Relaxed structures from a DFT study of interstitial Co at the Lomer edge dislocation in Si (Fd-3m)

They can include metastable forms and reference structures, such as a clean host or a free molecule. Learned potentials proposed many of the starting structures, and made any amorphous part.

The defect in the dipole's cell (CoSi560, charge +1, net moment 2 μB), relaxed in r2SCAN:
561
Lattice="19.118 -19.3038 -1.9265 19.1181 19.3038 1.9234 0 0 15.3992" pbc="T T T"
Si 19.195 -17.251 -0.002
Si 21.213 -15.866 -0.002
Si 17.386 -15.842 -0.005
Si 15.898 -11.665 -0.015
Si 19.629 -11.738 -0.002
Si 23.469 -11.732 -0.002
Si 12.124 -11.562 -0.007
Si 25.449 -10.367 -0.002
Si 10.196 -10.288 0.002
Si 14.045 -10.292 0.004
Si 17.79 -10.31 -0.003
Si 21.552 -10.343 -0.002
Si 8.274 -6.47 0
Si 12.115 -6.468 -0.001
Si 15.825 -6.307 0
Si 19.529 -6.191 -0.001
Si 23.395 -6.164 -0.001
Si 27.349 -6.033 -0.001
Si 31.275 -6.033 -0.002
Si 10.194 -5.235 0
Si 6.491 -5.021 0
Si 13.898 -5.02 -0.001
Si 17.578 -4.813 -0.001
Si 21.394 -4.804 -0.001
Si 25.287 -4.737 -0.002
Si 33.337 -4.737 -0.001
Si 29.313 -4.571 -0.002
Si 9.004 -1.242 -0.001
Si 11.385 -1.243 0
Si 5.412 -0.765 0
Si 14.976 -0.763 -0.001
Si 1.542 -0.71 0
Si 18.847 -0.708 0
Si 22.718 -0.666 -0.001
Si 35.906 -0.667 -0.001
Si 31.97 -0.551 -0.004
Si 26.656 -0.546 -0.001
Si 18.852 -18.593 1.924
Si 17.594 -14.495 1.924
Si 21.398 -14.497 1.924
Si 19.539 -13.103 1.924
Si 23.398 -13.134 1.923
Si 15.884 -12.955 1.924
Si 10.195 -9.006 1.924
Si 14.049 -9.004 1.924
Si 17.784 -8.978 1.924
Si 21.55 -8.953 1.924
Si 25.448 -8.932 1.923
Si 29.312 -8.925 1.923
Si 8.262 -7.744 1.924
Si 12.126 -7.741 1.924
Si 15.894 -7.619 1.924
Si 19.628 -7.558 1.924
Si 23.469 -7.567 1.924
Si 27.375 -7.481 1.923
Si 10.194 -3.99 1.925
Si 6.584 -3.72 1.925
Si 13.805 -3.719 1.924
Si 17.388 -3.458 1.924
Si 21.214 -3.434 1.924
Si 25.16 -3.341 1.924
Si 33.464 -3.339 1.926
Si 29.311 -3.109 1.924
Si 8.505 -2.475 1.924
Si 11.883 -2.476 1.925
Si 4.987 -2.097 1.925
Si 15.401 -2.096 1.924
Si 19.197 -2.051 1.925
Si 23.055 -2.018 1.924
Si 35.571 -2.021 1.922
Si 27.056 -1.896 1.922
Si 31.567 -1.89 1.926
Si 7.938 1.896 1.924
Si 12.449 1.896 1.924
Si 3.936 2.022 1.925
Si 16.452 2.023 1.924
Si 20.311 2.056 1.924
Si 24.109 2.1 1.924
Si 34.517 2.091 1.927
Si 30.994 2.45 1.874
Si 27.63 2.48 1.927
Si 10.193 3.111 1.924
Si 6.043 3.344 1.924
Si 14.345 3.344 1.924
Si 18.293 3.439 1.924
Si 22.12 3.464 1.924
Si 25.706 3.726 1.92
Si 32.925 3.725 1.919
Si 29.307 4.01 1.924
Si 8.257 7.485 1.925
Si 12.131 7.484 1.924
Si 16.038 7.572 1.924
Si 19.879 7.565 1.923
Si 23.611 7.626 1.922
Si 27.375 7.764 1.908
Si 10.194 8.928 1.925
Si 14.057 8.936 1.924
Si 17.955 8.959 1.924
Si 21.722 8.988 1.923
Si 25.448 9.021 1.92
Si 23.682 12.997 1.923
Si 16.112 13.139 1.926
Si 19.978 13.111 1.924
Si 18.113 14.499 1.924
Si 21.929 14.49 1.924
Si 19.196 -17.25 3.85
Si 21.214 -15.865 3.849
Si 23.469 -11.732 3.849
Si 25.449 -10.367 3.848
Si 10.196 -10.288 3.847
Si 14.046 -10.291 3.846
Si 21.552 -10.343 3.849
Si 8.274 -6.47 3.849
Si 12.115 -6.468 3.849
Si 15.825 -6.307 3.85
Si 19.529 -6.192 3.85
Si 23.394 -6.165 3.849
Si 27.349 -6.033 3.848
Si 31.275 -6.034 3.848
Si 10.194 -5.235 3.849
Si 6.491 -5.021 3.849
Si 13.898 -5.02 3.849
Si 17.577 -4.813 3.849
Si 21.394 -4.804 3.849
Si 25.287 -4.739 3.848
Si 33.338 -4.739 3.848
Si 29.312 -4.571 3.848
Si 9.004 -1.242 3.849
Si 11.385 -1.243 3.85
Si 5.412 -0.765 3.85
Si 14.977 -0.763 3.849
Si 1.543 -0.71 3.85
Si 18.849 -0.708 3.849
Si 22.722 -0.665 3.849
Si 35.912 -0.672 3.847
Si 26.662 -0.549 3.848
Si 31.981 -0.532 3.848
Si 7.545 0.546 3.85
Si 12.842 0.547 3.849
Si 16.785 0.67 3.849
Si 20.659 0.713 3.849
Si 24.531 0.769 3.849
Si 34.106 0.761 3.847
Si 28.112 1.247 3.848
Si 30.49 1.24 3.846
Si 10.194 4.573 3.849
Si 6.17 4.741 3.849
Si 14.219 4.741 3.849
Si 18.111 4.809 3.849
Si 21.924 4.818 3.849
Si 25.593 5.018 3.848
Si 33.088 5.064 3.848
Si 29.251 5.296 3.849
Si 8.232 6.037 3.849
Si 12.156 6.036 3.849
Si 16.11 6.169 3.849
Si 19.973 6.199 3.849
Si 23.671 6.316 3.848
Si 27.333 6.515 3.847
Si 31.235 6.472 3.849
Si 17.957 10.349 3.849
Si 21.725 10.323 3.848
Si 25.457 10.299 3.848
Si 14.059 10.371 3.849
Si 16.038 11.736 3.849
Si 19.88 11.743 3.848
Si 23.612 11.685 3.848
Si 12.131 11.822 3.849
Si 22.119 15.845 3.849
Si 18.294 15.868 3.849
Si 20.31 17.252 3.848
Si 17.385 -15.842 3.853
Si 15.897 -11.666 3.864
Si 19.63 -11.738 3.851
Si 12.124 -11.56 3.857
Si 17.79 -10.31 3.851
Si 3.604 0.669 3.85
Co 31.106 3.821 3.851
Si 18.851 -18.593 5.776
Si 17.581 -14.485 5.776
Si 21.395 -14.495 5.774
Si 19.532 -13.106 5.774
Si 23.396 -13.134 5.773
Si 15.828 -12.993 5.777
Si 10.196 -9.008 5.774
Si 14.047 -9.008 5.774
Si 17.784 -8.978 5.777
Si 21.551 -8.953 5.774
Si 25.448 -8.932 5.773
Si 29.312 -8.925 5.773
Si 8.263 -7.745 5.773
Si 12.126 -7.742 5.774
Si 15.893 -7.621 5.773
Si 19.628 -7.558 5.775
Si 23.469 -7.567 5.774
Si 27.376 -7.481 5.773
Si 10.194 -3.99 5.774
Si 6.584 -3.72 5.774
Si 13.805 -3.719 5.774
Si 17.388 -3.457 5.774
Si 21.214 -3.434 5.774
Si 25.16 -3.341 5.773
Si 33.465 -3.339 5.77
Si 29.312 -3.109 5.773
Si 8.505 -2.475 5.774
Si 11.883 -2.476 5.774
Si 4.987 -2.097 5.775
Si 15.401 -2.096 5.774
Si 19.197 -2.051 5.774
Si 23.055 -2.018 5.774
Si 35.572 -2.021 5.773
Si 27.058 -1.895 5.774
Si 31.568 -1.889 5.77
Si 7.938 1.896 5.774
Si 12.449 1.896 5.774
Si 3.936 2.022 5.775
Si 16.452 2.023 5.774
Si 20.311 2.056 5.774
Si 24.108 2.101 5.774
Si 34.516 2.093 5.768
Si 27.63 2.479 5.769
Si 30.995 2.45 5.82
Si 10.193 3.111 5.774
Si 6.043 3.344 5.775
Si 14.345 3.344 5.774
Si 18.293 3.439 5.774
Si 22.12 3.464 5.775
Si 25.706 3.726 5.777
Si 32.925 3.726 5.775
Si 29.306 4.012 5.773
Si 8.257 7.485 5.774
Si 12.131 7.484 5.774
Si 16.038 7.571 5.774
Si 19.88 7.565 5.774
Si 23.612 7.627 5.775
Si 27.376 7.763 5.787
Si 10.194 8.928 5.774
Si 14.057 8.936 5.774
Si 17.955 8.959 5.774
Si 21.722 8.988 5.774
Si 25.449 9.02 5.776
Si 23.682 12.996 5.773
Si 16.113 13.138 5.774
Si 19.978 13.11 5.774
Si 18.114 14.498 5.774
Si 21.929 14.489 5.773
Si 19.201 -17.249 7.699
Si 21.217 -15.865 7.699
Si 17.393 -15.841 7.7
Si 15.893 -11.678 7.701
Si 19.628 -11.738 7.699
Si 23.468 -11.731 7.698
Si 12.127 -11.543 7.709
Si 25.449 -10.367 7.698
Si 10.193 -10.286 7.7
Si 14.053 -10.287 7.701
Si 17.784 -10.318 7.699
Si 21.551 -10.344 7.698
Si 8.274 -6.47 7.698
Si 12.115 -6.468 7.699
Si 15.825 -6.308 7.698
Si 19.53 -6.192 7.7
Si 23.395 -6.164 7.699
Si 27.35 -6.033 7.698
Si 31.276 -6.033 7.697
Si 10.194 -5.236 7.699
Si 6.491 -5.021 7.699
Si 13.898 -5.02 7.699
Si 17.577 -4.814 7.698
Si 21.394 -4.804 7.699
Si 25.288 -4.737 7.698
Si 33.337 -4.737 7.696
Si 29.314 -4.571 7.698
Si 9.004 -1.243 7.699
Si 11.385 -1.243 7.699
Si 5.412 -0.765 7.7
Si 14.976 -0.763 7.699
Si 1.542 -0.709 7.7
Si 18.847 -0.709 7.7
Si 22.719 -0.666 7.699
Si 35.907 -0.666 7.696
Si 26.656 -0.547 7.698
Si 31.972 -0.55 7.699
Si 7.546 0.546 7.699
Si 12.842 0.546 7.699
Si 3.605 0.669 7.7
Si 16.784 0.67 7.699
Si 20.656 0.713 7.699
Si 24.525 0.768 7.7
Si 34.099 0.767 7.7
Si 28.108 1.247 7.702
Si 30.485 1.215 7.737
Si 10.194 4.573 7.699
Si 6.169 4.742 7.699
Si 14.219 4.741 7.699
Si 18.113 4.809 7.699
Si 21.929 4.819 7.699
Si 25.608 5.027 7.7
Si 33.009 5.035 7.701
Si 29.326 5.252 7.705
Si 8.232 6.036 7.699
Si 12.156 6.036 7.699
Si 16.11 6.169 7.699
Si 19.976 6.198 7.699
Si 23.68 6.314 7.699
Si 27.393 6.471 7.698
Si 31.238 6.488 7.71
Si 17.957 10.349 7.699
Si 21.724 10.323 7.699
Si 25.455 10.301 7.702
Si 14.058 10.371 7.699
Si 16.038 11.736 7.699
Si 19.879 11.743 7.699
Si 23.611 11.686 7.699
Si 12.131 11.822 7.699
Si 22.119 15.844 7.699
Si 18.295 15.867 7.699
Si 20.31 17.251 7.699
Si 18.851 -18.592 9.624
Si 17.581 -14.484 9.624
Si 21.396 -14.495 9.623
Si 19.533 -13.106 9.623
Si 23.396 -13.134 9.623
Si 15.828 -12.992 9.624
Si 10.194 -9.005 9.624
Si 14.052 -9.002 9.624
Si 17.782 -8.982 9.624
Si 21.55 -8.953 9.623
Si 25.448 -8.932 9.623
Si 29.312 -8.925 9.622
Si 8.261 -7.743 9.624
Si 12.127 -7.743 9.624
Si 15.896 -7.617 9.624
Si 19.627 -7.56 9.624
Si 23.469 -7.566 9.623
Si 27.376 -7.481 9.623
Si 10.194 -3.991 9.624
Si 6.585 -3.721 9.624
Si 13.805 -3.72 9.624
Si 17.387 -3.459 9.624
Si 21.214 -3.434 9.624
Si 25.161 -3.339 9.623
Si 33.466 -3.342 9.623
Si 29.312 -3.109 9.623
Si 8.505 -2.476 9.624
Si 11.883 -2.477 9.624
Si 4.988 -2.098 9.625
Si 15.401 -2.096 9.623
Si 19.196 -2.052 9.624
Si 23.055 -2.018 9.624
Si 35.57 -2.018 9.623
Si 27.057 -1.892 9.625
Si 31.569 -1.897 9.626
Si 7.939 1.896 9.624
Si 12.449 1.896 9.624
Si 3.939 2.022 9.625
Si 16.45 2.023 9.624
Si 20.307 2.056 9.624
Si 24.101 2.102 9.625
Si 34.525 2.101 9.623
Si 27.62 2.486 9.626
Si 31.003 2.484 9.632
Si 10.194 3.111 9.624
Si 6.044 3.344 9.624
Si 14.344 3.344 9.624
Si 18.29 3.439 9.624
Si 22.115 3.464 9.624
Si 25.696 3.726 9.624
Si 32.927 3.723 9.621
Si 29.313 3.995 9.624
Si 8.257 7.485 9.624
Si 12.131 7.484 9.624
Si 16.038 7.571 9.624
Si 19.88 7.565 9.624
Si 23.613 7.626 9.623
Si 27.383 7.75 9.622
Si 10.194 8.928 9.624
Si 14.058 8.936 9.624
Si 17.956 8.958 9.624
Si 21.724 8.987 9.623
Si 25.457 9.012 9.622
Si 23.682 12.996 9.624
Si 16.112 13.139 9.623
Si 19.978 13.11 9.624
Si 18.113 14.499 9.624
Si 21.929 14.489 9.624
Si 19.201 -17.249 11.548
Si 21.217 -15.866 11.548
Si 17.392 -15.842 11.547
Si 15.893 -11.678 11.548
Si 19.628 -11.738 11.548
Si 23.468 -11.731 11.548
Si 12.128 -11.543 11.538
Si 25.449 -10.367 11.548
Si 10.193 -10.286 11.547
Si 14.054 -10.287 11.548
Si 17.784 -10.318 11.549
Si 21.551 -10.344 11.548
Si 12.115 -6.468 11.548
Si 19.529 -6.191 11.548
Si 23.395 -6.164 11.548
Si 27.349 -6.033 11.548
Si 31.275 -6.034 11.547
Si 10.194 -5.236 11.549
Si 6.491 -5.021 11.55
Si 13.898 -5.02 11.549
Si 17.577 -4.814 11.55
Si 21.394 -4.804 11.548
Si 25.288 -4.737 11.548
Si 33.338 -4.74 11.547
Si 29.312 -4.571 11.548
Si 9.004 -1.243 11.549
Si 11.385 -1.243 11.549
Si 5.412 -0.765 11.55
Si 14.976 -0.763 11.548
Si 1.542 -0.709 11.55
Si 18.847 -0.708 11.549
Si 22.719 -0.665 11.549
Si 35.906 -0.665 11.547
Si 26.66 -0.541 11.548
Si 31.966 -0.544 11.548
Si 7.546 0.546 11.549
Si 12.841 0.546 11.549
Si 3.605 0.669 11.55
Si 16.784 0.67 11.548
Si 20.656 0.713 11.548
Si 24.526 0.768 11.549
Si 34.098 0.768 11.547
Si 28.118 1.247 11.547
Si 30.5 1.238 11.546
Si 10.194 4.573 11.549
Si 6.169 4.742 11.549
Si 14.219 4.741 11.549
Si 18.112 4.809 11.549
Si 21.927 4.82 11.549
Si 25.606 5.029 11.548
Si 33.018 5.027 11.547
Si 29.311 5.245 11.549
Si 8.232 6.037 11.549
Si 12.156 6.036 11.549
Si 16.11 6.169 11.549
Si 19.975 6.198 11.549
Si 23.678 6.314 11.548
Si 27.39 6.476 11.546
Si 31.234 6.474 11.547
Si 17.957 10.349 11.548
Si 21.725 10.322 11.548
Si 25.459 10.295 11.548
Si 14.059 10.371 11.549
Si 16.038 11.736 11.548
Si 19.88 11.743 11.548
Si 23.615 11.682 11.548
Si 12.132 11.822 11.549
Si 22.119 15.846 11.548
Si 18.294 15.87 11.548
Si 20.31 17.253 11.548
Si 8.274 -6.471 11.55
Si 15.825 -6.308 11.551
Si 18.85 -18.593 13.472
Si 17.58 -14.486 13.471
Si 21.395 -14.496 13.472
Si 19.532 -13.106 13.472
Si 23.396 -13.134 13.473
Si 15.828 -12.994 13.472
Si 10.197 -9.009 13.474
Si 14.047 -9.008 13.475
Si 17.784 -8.978 13.47
Si 21.551 -8.953 13.473
Si 25.448 -8.932 13.473
Si 29.312 -8.925 13.473
Si 8.263 -7.745 13.475
Si 12.126 -7.742 13.474
Si 15.892 -7.621 13.476
Si 19.629 -7.557 13.473
Si 23.469 -7.566 13.473
Si 27.376 -7.481 13.473
Si 10.194 -3.99 13.474
Si 6.584 -3.72 13.474
Si 13.805 -3.719 13.474
Si 17.388 -3.457 13.474
Si 21.214 -3.434 13.473
Si 25.161 -3.339 13.473
Si 33.466 -3.342 13.472
Si 29.311 -3.109 13.472
Si 8.505 -2.475 13.474
Si 11.883 -2.476 13.474
Si 4.987 -2.097 13.475
Si 15.401 -2.096 13.473
Si 19.197 -2.051 13.474
Si 23.054 -2.018 13.473
Si 35.57 -2.019 13.472
Si 27.056 -1.892 13.472
Si 31.569 -1.898 13.469
Si 7.939 1.896 13.474
Si 12.449 1.896 13.474
Si 3.939 2.022 13.474
Si 16.45 2.023 13.473
Si 20.307 2.056 13.473
Si 24.102 2.101 13.473
Si 34.524 2.101 13.472
Si 27.62 2.485 13.469
Si 31.003 2.484 13.459
Si 10.194 3.111 13.474
Si 6.044 3.344 13.474
Si 14.344 3.344 13.474
Si 18.29 3.439 13.473
Si 22.115 3.463 13.473
Si 25.697 3.726 13.471
Si 32.927 3.722 13.473
Si 29.312 3.995 13.474
Si 8.257 7.485 13.474
Si 12.131 7.485 13.474
Si 16.038 7.572 13.474
Si 19.88 7.566 13.473
Si 23.613 7.626 13.473
Si 27.383 7.75 13.471
Si 10.194 8.928 13.474
Si 14.058 8.936 13.474
Si 17.956 8.959 13.474
Si 21.724 8.987 13.473
Si 25.457 9.011 13.473
Si 23.681 12.997 13.471
Si 16.113 13.138 13.473
Si 19.977 13.111 13.473
Si 18.113 14.5 13.473
Si 21.928 14.49 13.472
Si 7.545 0.546 15.399
Si 12.842 0.547 15.399
Si 3.604 0.669 15.399
Si 16.784 0.67 15.398
Si 20.656 0.713 15.398
Si 24.525 0.767 15.397
Si 34.098 0.766 15.394
Si 28.109 1.247 15.393
Si 30.485 1.216 15.355
Si 10.194 4.573 15.399
Si 6.169 4.742 15.399
Si 14.219 4.741 15.399
Si 18.113 4.809 15.398
Si 21.929 4.819 15.398
Si 25.608 5.026 15.395
Si 33.009 5.035 15.394
Si 29.326 5.252 15.393
Si 8.232 6.036 15.399
Si 12.156 6.036 15.399
Si 16.111 6.169 15.399
Si 19.976 6.198 15.398
Si 23.68 6.314 15.397
Si 27.393 6.471 15.395
Si 31.238 6.488 15.384
Si 17.956 10.35 15.399
Si 21.724 10.323 15.397
Si 25.455 10.301 15.394
Si 14.058 10.372 15.399
Si 16.038 11.737 15.399
Si 19.879 11.744 15.398
Si 23.611 11.687 15.396
Si 12.131 11.822 15.399
Si 22.119 15.845 15.398
Si 18.293 15.87 15.399
Si 20.31 17.252 15.398
